Relaxed structures: F-43m ZnS(110) on Pnma LaFeO3(001)

2 cells of ZnS(110) on 1 of LaFeO3(001), with [001] along [100]; the film is strained by +3.2% and +3.0% in the plane and −2.0% along its normal. The learned potential PET-MAD placed the film on the substrate, for up to three pairs of terminations. DFT then relaxed up to 6 Å on each side of the interface, with the rest of the substrate held and the rest of the film rigid, and the same atoms of each slab alone.

The interface (14 Fe, 14 La, 42 O, 20 S and 20 Zn atoms), relaxed in r2SCAN+rVV10:
110
Lattice="5.5437 0 0 0 7.8196 0 0 0 50.4" pbc="T T F"
O 1.826 0.042 6.679
O 1.823 3.869 6.681
O 5.31 5.865 7.316
La 2.849 1.959 7.573
La 2.756 5.869 7.598
O 5.433 1.954 7.732
Fe 0.216 3.975 7.675
Fe 0.217 7.759 7.675
O 4.058 4.052 8.795
O 4.059 7.676 8.798
O 1.212 4.184 9.284
O 1.213 7.539 9.283
O 2.664 1.955 9.976
La 0.113 1.956 10.342
La 5.381 5.865 10.323
Fe 2.794 0.019 10.369
Fe 2.794 3.892 10.37
O 2.908 5.864 10.696
O 4.327 0.311 11.584
O 4.327 3.598 11.584
O 1.568 0.311 11.909
O 1.568 3.599 11.909
O 0.078 5.865 12.701
Fe 0 0 13.114
La 2.938 1.955 13.079
Fe 0 3.91 13.114
La 2.606 5.865 13.149
O 5.466 1.955 13.528
O 3.975 4.221 14.32
O 3.975 7.508 14.32
O 1.204 4.221 14.675
O 1.204 7.508 14.675
O 2.694 1.955 15.467
La 5.378 5.865 15.846
Fe 2.772 0 15.881
La 0.166 1.955 15.916
Fe 2.772 3.91 15.881
O 2.85 5.865 16.294
O 4.34 0.311 17.086
O 4.34 3.599 17.086
O 1.568 0.311 17.442
O 1.568 3.599 17.442
O 0.078 5.865 18.234
Fe 0 0 18.648
La 2.938 1.955 18.612
Fe 0 3.91 18.648
La 2.606 5.865 18.683
O 5.466 1.955 19.061
O 3.975 4.221 19.853
O 3.975 7.508 19.853
O 1.21 4.169 20.21
O 1.21 7.56 20.21
O 2.719 1.955 21.081
Fe 2.777 3.922 21.408
La 5.413 5.864 21.368
Fe 2.777 7.807 21.408
La 0.202 1.955 21.479
O 2.799 5.864 21.723
O 4.433 0.147 22.486
O 4.433 3.763 22.486
O 1.68 0.209 23.088
O 1.68 3.7 23.088
O 0.195 5.864 23.852
Fe 5.493 0.013 24.087
Fe 5.493 3.896 24.087
La 2.762 5.864 24.14
La 2.984 1.954 24.215
O 5.521 1.954 24.178
O 3.93 4.025 25.188
O 3.93 7.702 25.188
S 2.033 1.952 26.957
S 1.926 5.861 26.961
Zn 3.3 3.952 27.063
Zn 3.299 7.771 27.063
Zn 0.601 1.949 28.773
S 4.821 3.903 28.791
Zn 0.58 5.859 28.822
S 4.821 7.815 28.79
Zn 3.38 -0.001 30.646
S 2.035 1.948 30.64
Zn 3.38 3.896 30.646
S 2.049 5.857 30.651
Zn 0.616 1.947 32.502
S 4.815 3.902 32.502
Zn 0.616 5.857 32.502
S 4.815 7.812 32.502
S 2.043 1.948 34.362
Zn 3.388 3.902 34.363
S 2.043 5.857 34.362
Zn 3.388 7.812 34.363
Zn 0.616 1.947 36.223
S 4.815 3.902 36.222
Zn 0.616 5.857 36.223
S 4.815 7.812 36.222
S 2.043 1.948 38.083
Zn 3.388 3.902 38.083
S 2.043 5.857 38.083
Zn 3.388 7.812 38.083
Zn 0.606 1.955 39.917
Zn 0.606 5.864 39.917
S 4.799 0 39.956
S 4.799 3.909 39.956
S 2.041 1.959 41.799
S 2.041 5.869 41.799
Zn 3.381 0.005 41.872
Zn 3.381 3.914 41.872
Zn 0.23 1.964 43.206
Zn 0.23 5.874 43.206
S 4.751 0.008 43.738
S 4.751 3.918 43.738

The strained slab of F-43m ZnS(110) alone (20 S and 20 Zn atoms), relaxed in r2SCAN+rVV10:
40
Lattice="5.5437 0 0 0 7.8196 0 0 0 30.24" pbc="T T F"
S 1.985 1.951 6.673
S 1.985 5.862 6.673
Zn 3.009 3.908 7.204
Zn 3.01 7.817 7.203
Zn 0.62 1.95 8.542
Zn 0.62 5.86 8.542
S 4.821 3.905 8.614
S 4.821 7.815 8.614
S 2.038 1.948 10.459
Zn 3.389 3.903 10.495
S 2.038 5.858 10.459
Zn 3.39 7.813 10.495
Zn 0.63 1.945 12.331
S 4.829 3.9 12.331
Zn 0.63 5.855 12.331
S 4.829 7.81 12.331
S 2.057 1.945 14.191
Zn 3.402 3.9 14.192
S 2.057 5.855 14.191
Zn 3.402 7.81 14.192
Zn 0.63 1.945 16.052
S 4.829 3.9 16.051
Zn 0.63 5.855 16.052
S 4.829 7.81 16.051
S 2.057 1.945 17.912
Zn 3.402 3.9 17.912
S 2.057 5.855 17.912
Zn 3.402 7.81 17.912
Zn 0.62 1.952 19.746
Zn 0.62 5.862 19.746
S 4.813 3.907 19.785
S 4.813 7.817 19.785
S 2.055 1.957 21.628
S 2.055 5.867 21.628
Zn 3.395 0.002 21.701
Zn 3.395 3.912 21.701
Zn 0.243 1.962 23.035
Zn 0.243 5.872 23.035
S 4.765 0.006 23.567
S 4.765 3.916 23.567

The interface (14 Fe, 14 La, 42 O, 20 S and 20 Zn atoms), relaxed in r2SCAN+rVV10:
110
Lattice="5.5437 0 0 0 7.8196 0 0 0 50.4" pbc="T T F"
O 1.638 3.984 6.547
O 3.471 0.191 6.602
O 0.172 6.158 7.242
Fe 5.104 0.065 7.54
La 2.634 2.163 7.572
Fe 0.16 4.191 7.593
La 2.592 6.061 7.589
O 0.151 1.814 7.774
O 4.026 4.156 8.358
O 1.442 7.563 9.192
O 4.247 7.572 9.186
O 1.189 4.14 9.253
O 2.786 2.03 9.997
La 0.112 1.878 10.318
Fe 2.822 0.026 10.434
La 5.492 5.917 10.37
Fe 2.744 3.903 10.478
O 2.911 5.798 10.765
O 4.38 3.604 11.549
O 4.3 0.326 11.713
O 1.568 0.311 11.956
O 1.568 3.599 11.956
O 0.078 5.865 12.748
La 2.938 1.955 13.127
Fe 0 0 13.162
Fe 0 3.91 13.162
La 2.606 5.865 13.197
O 5.466 1.955 13.575
O 3.975 4.221 14.367
O 3.975 7.508 14.367
O 1.204 4.221 14.723
O 1.204 7.508 14.723
O 2.694 1.955 15.515
Fe 2.772 0 15.928
Fe 2.772 3.91 15.928
La 5.378 5.865 15.893
La 0.166 1.955 15.964
O 2.85 5.865 16.342
O 4.34 0.311 17.134
O 4.34 3.599 17.134
O 1.568 0.311 17.489
O 1.568 3.599 17.489
O 0.078 5.865 18.282
Fe 0 0 18.695
La 2.938 1.955 18.66
Fe 0 3.91 18.695
La 2.606 5.865 18.73
O 5.466 1.955 19.108
O 3.975 4.221 19.901
O 3.975 7.508 19.901
O 1.244 7.472 20.151
O 1.164 4.171 20.329
O 2.743 1.979 21.107
Fe 2.777 3.917 21.445
Fe 2.774 7.799 21.434
La 0.073 1.955 21.506
La 5.438 5.919 21.508
O 2.778 5.834 21.827
O 1.339 0.278 22.664
O 4.386 3.72 22.651
O 4.198 0.17 22.773
O 1.617 3.685 23.286
O 5.496 5.899 24.025
La 2.941 1.871 24.247
La 2.88 5.694 24.239
Fe 0.336 7.802 24.215
Fe 5.471 3.776 24.284
O 5.435 1.815 24.431
O 2.127 7.688 25.102
O 3.916 3.886 25.396
S 1.755 1.993 27.125
S 1.666 5.559 27.099
Zn 2.558 7.673 27.212
Zn 3.178 3.809 27.264
S 4.471 7.678 28.749
Zn 0.297 1.813 28.915
Zn 0.286 5.732 28.945
S 4.573 3.773 29.037
Zn 3.137 7.682 30.723
S 1.745 1.785 30.773
Zn 3.038 3.763 30.799
S 1.753 5.75 30.776
Zn 0.319 1.812 32.625
S 4.518 3.767 32.624
Zn 0.319 5.721 32.625
S 4.518 7.676 32.624
S 1.746 1.812 34.484
Zn 3.091 3.767 34.485
S 1.746 5.721 34.484
Zn 3.091 7.676 34.485
Zn 0.319 1.812 36.345
S 4.518 3.767 36.345
Zn 0.319 5.721 36.345
S 4.518 7.676 36.345
S 1.746 1.812 38.205
Zn 3.091 3.767 38.206
S 1.746 5.721 38.205
Zn 3.091 7.676 38.206
Zn 0.309 1.819 40.039
Zn 0.309 5.729 40.039
S 4.502 3.774 40.078
S 4.502 7.683 40.078
S 1.744 1.824 41.921
S 1.744 5.734 41.921
Zn 3.084 3.779 41.994
Zn 3.084 7.689 41.994
Zn 5.476 1.828 43.328
Zn 5.476 5.738 43.328
S 4.454 3.782 43.86
S 4.454 7.692 43.86
